Computed properties of LiCu2VSe2S2 (P2)

This crystal was modelled from AgCu2VSe4 (P-42m; itself a constructed crystal) by replacing Ag by Li, then replacing 50% of the Se by S in an ordered pattern.

Our DFT code relaxed the cell in HSE06, with our DFT code's soft PAW datasets, plane waves to 420 eV, Gaussian smearing of 0.02 eV, and energies, forces and stresses corrected to twice the k-points along each axis by r2SCAN's change. A copy was also relaxed with r2SCAN (our DFT code) and the machine-learned potential PET-OMat-S.

Computing times, on virtual CPUs of a shared AMD EPYC server
Method | k-points | One run
HSE06 (our DFT code) | 3×3×3 | 69 s on 1 CPU
r2SCAN (our DFT code) | 5×5×4 | 73 s on 1 CPU
DD-r2SCANH (VASP) | 3×3×2 | not given
PET-OMat-S | n/a | under 1 s on 1 CPU
One run is the wall time to compute the 8-atom cell from scratch, at fixed geometry with those k-points, plus any analysis of its bands, orbitals and charges, which differs between methods. One run of DD-r2SCANH (VASP) leaves out the run for its permittivity. Semilocal runs correct the energies, forces and stresses of HSE06 (our DFT code) for a coarse k-mesh, and a single run's time leaves them out.

The formation energy's elemental references include the S8 molecule. The HSE06 k-mesh is coarse, which can put its gap about 0.05 eV off.

Method | Band gap (eV) | Formation energy (eV/atom) | Volume per atom (Å³)
HSE06 | 1.78 | −0.841 | 23.31
r2SCAN | 1.00 | −0.844 | 22.52
PET-OMat-S | n/a | −0.725 | 22.75

In HSE06 the gap is indirect. LDA in our DFT code disagrees on the volume per atom, giving 20.60 Å³. Local-orbital LDA in the program SIESTA disagrees on the volume per atom, giving 20.63 Å³. mBJ in the program VASP has no result, as it failed a test of convergence.

At 0 K, HSE06 finds no imaginary vibration at the zone centre, though PET-OMat-S finds it unstable against strain.

data_LiCu2VSe2S2
_symmetry_space_group_name_H-M 'P2'
_symmetry_Int_Tables_number 3
_cell_length_a 5.524
_cell_length_b 5.526
_cell_length_c 6.116
_cell_angle_alpha 90
_cell_angle_beta 92.78
_cell_angle_gamma 90
loop_
_atom_site_label
_atom_site_fract_x
_atom_site_fract_y
_atom_site_fract_z
V1 0 0.999 0.5
Cu1 0 0.5061 0.5
Cu2 0.5 0.9927 0.5
S1 0.2178 0.7732 0.2972
Se1 0.2451 0.2347 0.7288
Li1 0 0.9865 0